Relaxed point defects in Ga2InO3N (Ima2)

Each is one defect in a periodic cell, named by the atoms that it adds and removes. Nearby atoms may have rearranged, and its site needn't be the most stable one. Unless it was free, the lattice is the bulk crystal's, which may come from another functional.

N in place of one In atom (Ga24In11N13O36, charge -4), loosely relaxed in r2SCAN:
84
Lattice="0 8.5357 -6.1156 0 -8.5357 -6.1156 -9.1512 -4.2679 -3.0578" pbc="T T T"
N -7.668 -4.292 -13.654
Ga -6.113 -4.305 -12.502
O -3.064 -2.179 -12.272
Ga -1.553 -1.02 -12.19
O -6.078 -2.447 -11.971
Ga -7.626 -1.285 -11.813
N -7.617 -8.316 -10.791
O -4.304 -4.253 -10.793
O -7.751 -4.104 -10.795
In -4.463 -2.152 -10.651
N -1.55 0.06 -10.583
In -7.671 -6.158 -10.518
N -7.665 0.007 -10.479
N -4.576 -0.023 -10.525
Ga -6.137 -8.171 -9.406
O -5.905 -6.25 -9.391
Ga -0.024 0.013 -9.362
Ga -9.017 -8.35 -9.336
Ga -3.034 0.046 -9.307
Ga -6.106 0.059 -9.285
O -9.097 -10.649 -9.168
O -6.102 -2.025 -9.169
O -6.114 2.089 -9.209
O -3.108 2.076 -9.172
Ga -4.61 3.276 -9.18
O -2.995 -6.464 -9.113
Ga -4.428 -5.236 -9.132
Ga -7.641 -3.177 -9.083
O -2.968 -2.028 -9.085
O -0.02 -1.959 -9.144
O -0.066 1.994 -9.058
Ga -1.434 -3.208 -8.976
N -7.532 -8.205 -8.057
O -7.586 0.006 -7.799
In -4.901 -10.521 -7.653
O -4.463 -8.463 -7.66
O -1.694 0.022 -7.717
O -4.645 0.085 -7.663
In -7.654 2.119 -7.663
In -1.416 -6.422 -7.635
N -7.625 -4.306 -7.644
In -4.591 -2.071 -7.613
In -1.62 2.134 -7.6
N -4.612 4.366 -7.591
N -4.481 -4.2 -7.542
O -7.171 -9.469 -7.391
N -1.483 -4.291 -7.403
N -1.571 4.258 -7.45
Ga -6.117 -4.5 -6.592
Ga -9.089 -4.463 -6.508
Ga -3.147 4.341 -6.332
Ga -3.032 -4.255 -6.177
O -6.146 -2.181 -6.161
O -0.176 -2.107 -6.223
Ga -0.056 4.34 -6.194
O -5.944 -6.306 -6.055
O -3.02 -6.303 -6.092
O -9.087 -2.184 -6.136
O -3.079 -2.183 -6.064
Ga -7.614 -0.988 -6.096
O -6.095 2.305 -6.107
O -3.126 2.25 -6.052
O -0.013 2.255 -6.103
O -0.039 6.344 -6.129
Ga -4.516 -7.481 -6.018
Ga -1.595 -0.998 -6.028
Ga -4.637 1.079 -5.958
In -7.654 -6.484 -4.865
O -7.729 -4.352 -4.751
O -4.476 -4.286 -4.7
In -1.466 -6.319 -4.593
In -4.666 -2.146 -4.597
O -1.65 -4.224 -4.548
In -1.515 2.194 -4.547
O -1.348 4.342 -4.549
N -4.577 -0.002 -4.379
N -1.579 0.06 -4.444
O -6.172 -2.285 -3.204
Ga -7.678 -3.343 -3.091
Ga -3.04 -0.029 -3.096
O -3.157 -2.028 -2.982
O -0.202 -2.039 -3.002
Ga -1.644 -3.191 -2.935
O -1.638 -0.005 -1.568

N in place of one In atom (Ga24In11N13O36, charge -1, atomic moments summing to 0.7 μB), loosely relaxed in r2SCAN:
84
Lattice="0 8.5357 -6.1156 0 -8.5357 -6.1156 -9.1512 -4.2679 -3.0578" pbc="T T T"
N -7.624 -4.332 -13.678
Ga -9.137 -4.293 -12.443
Ga -6.112 -4.293 -12.442
Ga -7.625 -1.042 -12.262
O -9.145 -6.3 -12.214
O -9.134 -2.254 -12.217
O -6.116 -2.254 -12.217
O -3.001 -2.241 -12.236
Ga -1.494 -1.082 -12.142
O -7.624 -4.206 -10.875
O -4.509 -4.287 -10.778
In -4.528 -2.173 -10.717
N -7.625 -0.069 -10.584
N -4.549 -0.052 -10.565
N -1.529 0.003 -10.571
N -7.625 -8.487 -10.533
In -7.625 -6.333 -10.547
Ga -7.625 -3.073 -9.364
Ga -6.085 0.016 -9.356
O -5.916 -6.476 -9.287
Ga -3.032 -0.027 -9.317
O -9.116 -10.654 -9.171
Ga -9.1 -8.434 -9.203
Ga -6.15 -8.434 -9.203
O -9.149 -2.04 -9.186
O -6.1 -2.04 -9.186
O -9.144 2.022 -9.202
O -6.105 2.021 -9.202
O -3.096 2.026 -9.179
O -3.026 -6.486 -9.133
Ga -4.535 -5.304 -9.086
Ga -1.476 -3.216 -9.054
O -3.017 -2.065 -9.125
Ga -4.603 3.185 -9.085
N -7.625 -5.524 -7.968
O -7.625 -8.671 -7.79
N -7.623 -4.345 -7.751
In -4.589 -10.662 -7.655
O -4.548 -8.516 -7.713
O -7.625 -0.075 -7.716
O -4.619 0.028 -7.696
O -1.59 -0.019 -7.72
In -7.624 2.06 -7.657
In -1.57 2.095 -7.659
In -1.471 -6.405 -7.637
In -4.609 -2.103 -7.616
N -1.486 -4.302 -7.488
N -4.593 -4.234 -7.479
N -1.549 4.216 -7.507
N -4.569 4.271 -7.514
Ga -3.003 -4.242 -6.288
Ga -3.067 4.242 -6.26
Ga -0.013 4.284 -6.298
O -0.183 -2.209 -6.231
O -3.046 -6.302 -6.103
Ga -5.947 -4.402 -6.07
O -9.073 -2.307 -6.106
O -6.176 -2.307 -6.106
O -3.073 -2.218 -6.075
O -6.104 2.236 -6.097
O -3.082 2.203 -6.067
Ga -4.538 -7.497 -6.036
O -5.951 -6.299 -6.032
Ga -7.625 -1.04 -5.985
Ga -1.563 -1.036 -6.028
Ga -4.623 1.051 -5.996
In -7.624 -6.531 -4.82
O -7.624 -4.327 -4.792
O -1.549 -4.248 -4.655
In -1.508 -6.394 -4.598
O -4.572 -4.295 -4.613
In -4.628 -2.137 -4.579
In -1.49 2.164 -4.559
O -1.479 4.296 -4.639
N -4.612 -0.034 -4.43
N -1.505 0.033 -4.422
Ga -3.095 0.027 -3.231
O -6.133 -2.118 -3.055
Ga -7.624 -3.275 -3.023
Ga -1.559 -3.229 -2.978
O -3.052 -2.034 -3.045
O -0.147 -2.03 -2.974
Ga -0.152 -0.134 -3.012
O -1.525 -0.026 -1.555

N in place of one In atom (Ga24In11N13O36, charge -3, atomic moments summing to 0.7 μB), loosely relaxed in r2SCAN:
84
Lattice="0 8.5357 -6.1156 0 -8.5357 -6.1156 -9.1512 -4.2679 -3.0578" pbc="T T T"
N -7.633 -4.292 -13.651
Ga -6.112 -4.274 -12.433
O -9.144 -2.256 -12.166
O -6.115 -2.264 -12.162
O -3.033 -2.212 -12.233
Ga -1.528 -1.022 -12.192
Ga -7.629 -1.225 -11.76
O -4.478 -4.261 -10.809
O -7.629 -4.114 -10.83
N -7.636 -8.381 -10.707
In -4.527 -2.148 -10.686
N -1.522 0.056 -10.592
In -7.634 -6.197 -10.488
N -4.575 -0.02 -10.549
N -7.632 0.007 -10.356
Ga -9.15 -8.358 -9.406
Ga -6.113 -8.351 -9.428
Ga -3.023 0.026 -9.36
Ga -0.001 -0.007 -9.373
O -5.937 -6.404 -9.287
O -9.102 -10.661 -9.19
O -3.031 -6.473 -9.155
O -6.1 -2.029 -9.174
Ga -6.06 0.068 -9.246
O -6.077 2.078 -9.162
O -3.075 2.053 -9.172
Ga -4.515 -5.285 -9.123
Ga -7.631 -3.177 -9.087
O -2.999 -2.022 -9.135
O -0.019 -1.983 -9.139
Ga -4.579 3.246 -9.134
Ga -1.477 -3.193 -9.046
N -7.613 -8.475 -8.181
In -4.646 -10.603 -7.668
O -4.529 -8.494 -7.694
In -1.452 -6.453 -7.651
N -7.641 -4.326 -7.674
O -7.617 -0.008 -7.684
O -1.62 0.006 -7.749
O -4.633 0.065 -7.686
In -4.591 -2.084 -7.623
In -7.63 2.11 -7.637
In -1.58 2.118 -7.628
N -1.546 -4.309 -7.5
N -4.524 -4.216 -7.547
N -1.541 4.246 -7.491
N -4.591 4.324 -7.536
O -7.57 -8.364 -6.865
Ga -6.161 -4.439 -6.554
Ga -9.104 -4.434 -6.516
Ga -3.093 4.292 -6.304
Ga -3.066 -4.28 -6.228
O -0.17 -2.144 -6.222
Ga -0.055 4.339 -6.194
O -3.033 -6.313 -6.105
O -9.106 -2.23 -6.135
O -6.152 -2.239 -6.138
O -3.075 -2.206 -6.095
Ga -1.587 -1.018 -6.056
O -3.107 2.245 -6.077
O -0.009 2.24 -6.118
O -6.089 2.284 -6.081
O -0.031 6.343 -6.103
Ga -4.562 -7.474 -6.046
O -5.932 -6.246 -6.018
Ga -7.628 -1.019 -6.044
Ga -4.628 1.076 -5.992
In -7.627 -6.483 -4.822
O -7.645 -4.319 -4.737
In -1.47 -6.337 -4.61
O -4.429 -4.291 -4.629
O -1.558 -4.227 -4.635
In -4.657 -2.19 -4.592
In -1.512 2.18 -4.565
O -1.463 4.332 -4.626
N -1.583 0.05 -4.48
N -4.565 -0.043 -4.447
Ga -3.047 -0.012 -3.17
Ga -7.635 -3.331 -3.084
O -6.161 -2.136 -3.079
Ga -1.55 -3.205 -2.984
O -3.076 -2.043 -3.045
O -0.165 -1.997 -2.972
O -1.651 -0.024 -1.58

N in place of one In atom (Ga24In11N13O36, charge +1, atomic moments summing to 0.7 μB), loosely relaxed in r2SCAN:
84
Lattice="0 8.5357 -6.1156 0 -8.5357 -6.1156 -9.1512 -4.2679 -3.0578" pbc="T T T"
N -7.625 -4.357 -13.741
Ga -9.107 -4.297 -12.469
Ga -6.142 -4.297 -12.469
Ga -7.625 -1.007 -12.383
O -9.121 -6.299 -12.195
O -2.994 -2.272 -12.241
O -9.11 -2.234 -12.197
O -6.139 -2.234 -12.196
Ga -1.489 -1.117 -12.116
O -7.624 -4.126 -10.977
O -4.515 -4.313 -10.753
In -4.47 -2.193 -10.707
In -1.507 2.11 -10.708
N -7.625 -8.497 -10.636
N -7.624 -0.286 -10.558
N -4.505 -0.07 -10.558
N -1.508 -0.021 -10.557
In -7.625 -6.274 -10.548
Ga -7.624 -2.434 -10.062
Ga -2.998 -0.067 -9.294
Ga -6.006 -0.006 -9.309
O -9.095 -10.615 -9.157
O -6.05 -6.437 -9.162
O -6.028 -2.025 -9.198
O -9.132 1.971 -9.214
O -6.117 1.971 -9.214
O -3.103 1.996 -9.182
Ga -9.114 -8.385 -9.107
Ga -6.134 -8.385 -9.108
O -3.048 -6.507 -9.103
Ga -4.572 -5.329 -9.062
Ga -1.448 -3.22 -9.07
O -2.993 -2.099 -9.098
Ga -4.608 3.151 -9.059
N -7.623 -3.968 -8.309
O -7.624 -8.586 -7.831
O -4.567 -8.531 -7.715
N -7.628 -4.903 -7.695
O -7.624 -0.112 -7.744
O -4.625 -0.003 -7.676
O -1.582 -0.045 -7.695
In -7.624 2.027 -7.654
In -4.592 6.377 -7.65
In -1.448 -6.393 -7.634
In -4.599 -2.16 -7.603
In -1.628 2.074 -7.649
N -1.393 -4.277 -7.477
N -4.591 4.247 -7.5
N -1.593 4.197 -7.5
N -4.563 -4.287 -7.427
Ga -2.956 -4.244 -6.252
Ga -0.091 4.262 -6.25
Ga -3.101 4.201 -6.237
O -3.021 -6.302 -6.104
O -9.075 -2.378 -6.107
O -6.174 -2.378 -6.107
O -0.049 -2.17 -6.104
Ga -7.624 -1.13 -6.078
O -6.129 2.237 -6.079
O -0.069 2.242 -6.139
Ga -4.496 -7.525 -6.014
O -5.966 -6.389 -6.012
Ga -5.854 -4.506 -5.964
O -3.051 -2.24 -6.045
Ga -1.528 -1.061 -6.004
Ga -4.65 1.048 -6.012
O -3.105 2.169 -6.04
In -7.625 -6.636 -4.79
O -7.624 -4.396 -4.84
O -1.53 -4.263 -4.657
O -4.55 -4.31 -4.559
In -4.65 -2.125 -4.576
O -1.472 4.264 -4.618
In -1.5 2.107 -4.544
N -4.705 -0.009 -4.419
N -1.536 -0.019 -4.369
Ga -3.141 0.024 -3.193
Ga -7.624 -3.275 -3.057
Ga -1.603 -3.257 -2.955
O -6.153 -2.079 -3.041
O -0.134 -2.121 -2.952
O -3.078 -2.034 -3.046
Ga -0.245 -0.238 -2.906
O -1.547 -0.041 -1.5

Ga in place of one O atom (Ga25In12N12O35, charge +1), loosely relaxed in r2SCAN:
84
Lattice="0 8.5357 -6.1156 0 -8.5357 -6.1156 -9.1512 -4.2679 -3.0578" pbc="T T T"
In -4.551 -2.124 -13.735
N -7.561 -4.382 -13.622
Ga -9.096 -4.258 -12.422
Ga -6.059 -4.348 -12.392
O -6.097 -2.303 -12.198
O -9.085 -2.217 -12.234
O -2.984 -2.214 -12.208
Ga -1.474 -1.026 -12.154
Ga -7.555 -1.108 -12.049
O -7.647 -4.309 -10.791
O -4.558 -4.338 -10.823
In -7.709 -6.478 -10.699
In -4.565 -2.194 -10.7
In -7.586 2.104 -10.719
N -4.564 -0.058 -10.601
N -1.457 0.111 -10.613
N -7.57 -8.64 -10.51
N -7.597 -0.003 -10.517
Ga -5.919 -8.519 -9.404
Ga -3.017 0.04 -9.416
Ga -9.123 -0.026 -9.296
Ga -6.051 -0.017 -9.321
O -6.107 -6.55 -9.202
Ga -4.623 -5.339 -9.168
Ga -1.593 -3.212 -9.156
O -9.121 -2.075 -9.164
O -6.129 -2.076 -9.174
O -0.058 -2.091 -9.158
O -3.027 -1.99 -9.196
O -9.149 2.038 -9.167
O -6.046 2.028 -9.168
O -3.04 2.054 -9.222
Ga -8.394 -9.727 -9.1
O -3.088 -6.472 -9.146
Ga -7.63 -3.274 -9.118
Ga -4.553 3.207 -9.122
O -4.531 -8.503 -7.784
O -4.601 0.037 -7.768
O -1.552 0.011 -7.777
In -7.62 -6.521 -7.657
In -4.559 -2.098 -7.662
O -7.633 -0.067 -7.699
In -1.511 2.124 -7.674
O -7.444 -8.718 -7.645
In -1.509 -6.394 -7.647
N -7.697 -4.363 -7.553
N -1.82 -4.28 -7.582
N -4.773 -4.241 -7.626
In -7.607 2.051 -7.642
N -4.539 4.261 -7.526
N -1.497 4.23 -7.447
Ga -3.426 -4.529 -6.378
Ga -6.228 -4.239 -6.306
Ga -3.043 4.239 -6.269
O -6.078 -6.384 -6.163
O -2.979 -2.173 -6.164
Ga -4.614 -7.573 -6.077
O -3.107 -6.391 -6.129
O -9.106 -2.214 -6.06
O -6.089 -2.248 -6.108
O -0.124 -2.076 -6.089
Ga -7.572 -1.081 -6.053
Ga -1.618 -0.843 -6.065
Ga -4.559 1.028 -6.087
O -6.092 2.149 -6.055
O -3.056 2.198 -6.12
Ga -0.901 -3.749 -6.022
O -4.621 -4.359 -4.767
O -7.554 -4.327 -4.746
O -1.522 4.294 -4.66
In -1.469 -6.262 -4.623
In -4.439 -2.21 -4.607
In -1.512 2.179 -4.58
N -4.487 -0.052 -4.532
O -1.873 -4.096 -4.435
N -1.53 0.074 -4.419
Ga -3.044 0.034 -3.21
Ga -0.012 -0.036 -3.219
O -5.929 -2.114 -3.091
O -0.01 -2.091 -3.055
Ga -7.515 -3.37 -3.025
O -2.989 -1.952 -2.972
Ga -1.556 -3.153 -2.813
O -1.431 0.021 -1.582

Ga in place of one O atom (Ga25In12N12O35, charge +3), loosely relaxed in r2SCAN:
84
Lattice="0 8.5357 -6.1156 0 -8.5357 -6.1156 -9.1512 -4.2679 -3.0578" pbc="T T T"
N -7.626 -4.387 -13.607
Ga -5.982 -4.427 -12.588
O -3.024 -2.263 -12.296
Ga -1.53 -1.081 -12.24
Ga -7.624 -0.939 -12.21
O -8.989 -2.35 -12.075
O -6.258 -2.349 -12.08
O -4.609 -4.349 -10.851
In -4.526 -2.237 -10.739
N -1.581 0.024 -10.681
In -7.625 -6.111 -10.646
N -4.578 -0.116 -10.636
N -7.626 0.023 -10.561
N -7.625 -8.303 -10.473
Ga -7.628 -3.179 -10.471
Ga -0.119 -0.161 -9.528
Ga -6.06 -0.005 -9.412
Ga -3.075 -0.021 -9.411
Ga -6.078 -8.466 -9.328
O -9.102 -10.572 -9.172
O -3.082 -6.505 -9.166
O -8.977 -2.169 -9.202
O -6.274 -2.169 -9.204
O -3.001 -2.082 -9.217
O -0.019 -2.097 -9.184
O -6.056 1.993 -9.159
O -3.075 2.006 -9.238
Ga -4.57 3.187 -9.183
O -6.068 -6.437 -9.143
Ga -4.567 -5.295 -9.106
Ga -1.519 -3.283 -9.141
O -4.59 -8.529 -7.762
Ga -7.625 -2.525 -7.815
O -1.487 -0.082 -7.793
O -4.563 -0.003 -7.804
O -7.624 -8.55 -7.719
In -1.48 -6.448 -7.683
In -4.511 -2.114 -7.674
O -7.625 -0.18 -7.708
In -7.625 1.981 -7.652
In -1.573 2.031 -7.681
In -7.625 -6.416 -7.634
N -1.522 4.152 -7.577
N -4.52 4.292 -7.624
N -1.499 -4.324 -7.549
N -4.576 -4.224 -7.52
N -7.625 -4.327 -7.278
Ga -3.026 4.245 -6.353
Ga -0.04 4.263 -6.352
Ga -3.029 -4.289 -6.334
Ga -0.021 -4.197 -6.27
O -6.238 -2.113 -6.25
Ga -6.02 -4.413 -6.203
O -9.013 -2.114 -6.249
O -3.098 2.185 -6.159
Ga -4.541 -7.534 -6.082
O -6.055 -6.391 -6.089
O -3.063 -6.332 -6.144
O -3.017 -2.237 -6.109
O -0.031 -2.169 -6.085
Ga -4.58 0.984 -6.083
O -6.08 2.172 -6.127
O -0.044 6.261 -6.101
Ga -1.532 -1.028 -6.048
Ga -7.625 -0.826 -5.84
O -4.611 -4.314 -4.721
O -1.507 -4.261 -4.704
O -1.534 4.264 -4.745
In -7.625 -6.367 -4.568
In -1.503 -6.379 -4.628
O -7.623 -4.262 -4.557
In -4.619 -2.18 -4.626
In -1.588 2.154 -4.616
N -4.601 -0.057 -4.492
N -1.523 0.044 -4.462
Ga -3.071 -0.022 -3.276
O -3.036 -2.065 -3.086
O -6.148 -2.036 -3.057
Ga -0.079 -0.144 -3.145
Ga -1.558 -3.267 -3.023
Ga -7.625 -3.248 -2.953
O -0.045 -2.123 -3.031
O -1.486 -0.046 -1.662
In -4.596 -2.111 -1.57

Ga in place of one O atom (Ga25In12N12O35, charge -1), loosely relaxed in r2SCAN:
84
Lattice="0 8.5357 -6.1156 0 -8.5357 -6.1156 -9.1512 -4.2679 -3.0578" pbc="T T T"
N -7.656 -4.423 -13.788
Ga -6.004 -4.538 -12.591
O -6.121 -1.868 -12.268
O -3.061 -2.24 -12.229
Ga -1.572 -1.077 -12.176
Ga -7.613 -0.799 -12.192
O -8.943 -2.184 -12.127
Ga -7.556 -3.659 -11.103
In -7.708 -6.314 -10.828
In -4.677 -2.246 -10.697
N -7.643 -8.45 -10.584
O -4.252 -4.321 -10.642
N -4.556 -0.063 -10.582
N -1.57 0 -10.592
In -1.414 2.135 -10.637
N -7.636 0.094 -10.519
Ga -0.115 -0.393 -9.474
Ga -6.111 -8.473 -9.392
O -0.118 -2.334 -9.358
Ga -6.059 0.006 -9.356
Ga -3.082 -0.018 -9.321
O -6.102 -6.414 -9.239
O -3.044 -2.069 -9.171
O -6.015 2.04 -9.208
O -3.015 2.022 -9.165
O -9.102 -10.564 -9.143
O -3.085 -6.524 -9.087
Ga -4.555 -5.299 -9.054
Ga -1.653 -3.351 -9.14
Ga -4.508 3.194 -9.133
O -6.052 -1.926 -9.018
Ga -7.637 -3.036 -8.885
O -7.66 -8.459 -7.786
O -4.549 -8.47 -7.753
In -7.631 -6.333 -7.706
O -7.61 -0.101 -7.73
O -1.705 -0.076 -7.667
O -4.535 0.029 -7.745
In -7.615 1.98 -7.735
In -4.631 -10.624 -7.623
In -1.529 -6.458 -7.586
In -4.505 -2.099 -7.598
In -1.459 2.033 -7.611
N -4.509 4.288 -7.569
N -1.564 -4.325 -7.49
N -4.58 -4.243 -7.459
N -1.535 4.194 -7.541
N -7.635 -4.236 -7.411
Ga -0.009 -4.228 -6.305
Ga -3.024 4.258 -6.255
Ga -0.047 4.277 -6.286
Ga -6.096 -4.251 -6.238
Ga -3.061 -4.317 -6.225
O -6.042 2.035 -6.233
O -0.076 6.301 -6.153
O -6.074 -6.337 -6.13
O -9.144 -2.202 -6.057
O -6.118 -2.198 -6.066
O -0.056 -2.195 -6.128
Ga -4.517 0.969 -6.069
O -3.07 2.19 -6.119
Ga -4.568 -7.523 -6.036
O -3.052 -6.344 -6.033
O -3.016 -2.257 -6.034
Ga -7.631 -1.019 -6.027
Ga -1.555 -1.029 -6.005
O -0.056 2.337 -5.961
O -4.563 -4.314 -4.662
O -7.614 -4.225 -4.682
O -1.543 4.281 -4.723
In -7.625 -6.337 -4.601
O -1.515 -4.266 -4.642
In -4.582 -2.176 -4.548
In -1.605 2.173 -4.532
N -4.561 -0.04 -4.449
N -1.537 0.034 -4.415
Ga -3.063 -0.019 -3.187
Ga -0.023 0.013 -3.179
O -0.032 -2.055 -3.064
O -6.153 -2.022 -3.054
Ga -7.624 -3.242 -3.014
Ga -1.53 -3.242 -2.974
O -3.032 -2.056 -3.011
O -1.516 -0.05 -1.593

Ga in place of one O atom (Ga25In12N12O35, charge -3), loosely relaxed in r2SCAN:
84
Lattice="0 8.5357 -6.1156 0 -8.5357 -6.1156 -9.1512 -4.2679 -3.0578" pbc="T T T"
N -7.624 -4.412 -13.879
Ga -6.093 -4.436 -12.589
O -6.074 -1.786 -12.352
O -3.054 -2.253 -12.203
Ga -7.627 -0.813 -12.209
Ga -1.565 -1.086 -12.145
Ga -7.621 -3.919 -10.901
In -7.623 -6.369 -10.771
In -4.756 -2.277 -10.722
N -7.625 -8.486 -10.579
O -4.207 -4.33 -10.611
N -4.546 -0.081 -10.577
N -1.564 0.03 -10.598
N -7.626 0.08 -10.512
Ga -0.004 -0.165 -9.525
Ga -6.092 -8.499 -9.36
O -0.115 -2.21 -9.348
Ga -6.051 0.011 -9.348
Ga -3.061 -0.044 -9.306
O -0.027 2.476 -9.292
O -9.115 -10.553 -9.176
Ga -1.605 -3.291 -9.156
O -3.062 -2.076 -9.186
O -6.03 2.026 -9.205
O -5.955 -6.543 -9.09
O -3.047 -6.529 -9.105
O -3.047 2.015 -9.146
Ga -4.534 3.182 -9.089
Ga -4.525 -5.317 -9.039
O -6.076 -1.93 -9.01
Ga -7.625 -3.075 -8.836
O -4.455 -8.496 -7.757
O -7.627 -8.446 -7.821
O -4.593 0.015 -7.765
In -7.625 -6.321 -7.747
O -7.626 -0.091 -7.707
In -7.627 1.998 -7.694
In -1.35 1.995 -7.664
In -4.572 -10.633 -7.635
In -1.514 -6.453 -7.614
In -4.516 -2.1 -7.613
O -1.882 -0.063 -7.559
N -1.551 -4.318 -7.529
N -4.577 -4.242 -7.454
N -1.554 4.188 -7.519
N -4.533 4.298 -7.542
N -7.626 -4.255 -7.343
Ga -3.039 -4.284 -6.256
Ga -0.008 -4.23 -6.303
O -5.984 2.057 -6.293
Ga -0.048 4.278 -6.289
Ga -6.073 -4.287 -6.205
Ga -3.039 4.226 -6.246
O -6.071 -6.363 -6.118
O -3.084 -6.338 -6.091
O -9.131 -2.206 -6.072
O -6.119 -2.205 -6.072
Ga -4.495 0.976 -6.098
O -3.038 2.191 -6.128
O -0.07 6.295 -6.148
Ga -4.572 -7.556 -6.042
O -3.052 -2.261 -6.047
O -0.143 -2.274 -6.034
Ga -7.625 -1.023 -6.029
Ga -1.573 -1.048 -5.983
O -0.024 2.335 -5.955
O -7.623 -4.235 -4.682
O -1.644 -4.228 -4.698
O -1.501 4.284 -4.708
In -7.625 -6.353 -4.594
In -1.527 -6.366 -4.578
O -4.619 -4.325 -4.636
In -4.585 -2.185 -4.556
In -1.582 2.168 -4.555
N -4.549 -0.05 -4.471
N -1.523 0.026 -4.397
Ga -3.061 -0.016 -3.199
O -0.029 -2.095 -3.06
O -6.135 -2.017 -3.06
Ga -0.027 -0.02 -3.148
Ga -1.528 -3.287 -2.984
Ga -7.625 -3.213 -3.05
O -3.015 -2.069 -3.033
O -1.479 -0.057 -1.577

Ga in place of one O atom (Ga25In12N12O35, charge +2, atomic moments summing to 0.7 μB), loosely relaxed in r2SCAN:
84
Lattice="0 8.5357 -6.1156 0 -8.5357 -6.1156 -9.1512 -4.2679 -3.0578" pbc="T T T"
N -7.574 -4.377 -13.615
Ga -9.113 -4.262 -12.406
Ga -6.067 -4.349 -12.387
O -6.104 -2.293 -12.215
O -9.091 -2.237 -12.232
O -3.001 -2.221 -12.21
Ga -7.583 -1.117 -12.061
Ga -1.477 -1.05 -12.142
O -4.557 -4.346 -10.851
O -7.625 -4.305 -10.789
In -7.716 -6.473 -10.694
In -4.577 -2.206 -10.698
In -7.562 2.107 -10.714
N -4.584 -0.081 -10.583
N -1.464 0.079 -10.604
N -7.598 -8.638 -10.504
N -7.6 -0.006 -10.531
Ga -5.918 -8.52 -9.453
Ga -3.025 0.036 -9.425
Ga -9.111 -0.023 -9.294
Ga -6.069 -0.042 -9.314
O -6.114 -6.566 -9.208
Ga -4.637 -5.361 -9.224
O -9.127 -2.072 -9.152
O -6.119 -2.082 -9.152
O -3.022 -2.01 -9.182
O -9.133 2.033 -9.16
O -6.035 2.024 -9.164
O -3.017 2.053 -9.246
Ga -8.416 -9.683 -9.129
O -3.084 -6.467 -9.097
Ga -7.627 -3.261 -9.121
Ga -1.591 -3.228 -9.141
O -0.061 -2.105 -9.143
Ga -4.527 3.184 -9.132
O -4.594 -8.539 -7.807
O -4.557 0.023 -7.763
O -1.508 0.05 -7.797
O -7.595 -8.711 -7.658
In -7.64 -6.526 -7.657
N -4.815 -4.241 -7.684
O -7.606 -0.073 -7.703
In -1.505 2.16 -7.683
In -1.434 -6.43 -7.584
N -7.719 -4.358 -7.558
In -4.51 -2.108 -7.648
In -7.604 2.049 -7.631
In -4.56 6.394 -7.636
N -1.841 -4.319 -7.525
N -4.552 4.252 -7.546
N -1.498 4.25 -7.418
Ga -3.553 -4.788 -6.49
Ga -6.26 -4.208 -6.345
Ga -3.057 4.243 -6.274
O -6.071 -6.381 -6.176
Ga -4.671 -7.658 -6.082
O -3.134 -6.535 -6.146
O -9.144 -6.315 -6.085
O -6.055 -2.244 -6.109
O -2.835 -2.08 -6.13
O -0.114 -2.016 -6.087
Ga -7.557 -1.075 -6.059
Ga -1.534 -0.653 -6.062
Ga -4.544 1.03 -6.101
O -6.09 2.142 -6.054
O -3.044 2.198 -6.115
Ga -1.354 -3.359 -6.018
O -9.082 -2.212 -6.035
O -4.52 -4.374 -4.797
In -1.445 -6.297 -4.656
O -7.519 -4.306 -4.728
In -4.408 -2.232 -4.618
O -1.515 4.308 -4.633
N -4.472 -0.073 -4.549
In -1.513 2.218 -4.544
O -1.624 -4.124 -4.385
N -1.527 0.125 -4.379
Ga -3.049 0.04 -3.196
Ga -0.011 -0.031 -3.205
O -5.974 -2.116 -3.114
Ga -7.451 -3.41 -3.013
O -2.984 -1.976 -2.99
Ga -1.51 -3.132 -2.773
O -1.43 -0.009 -1.575
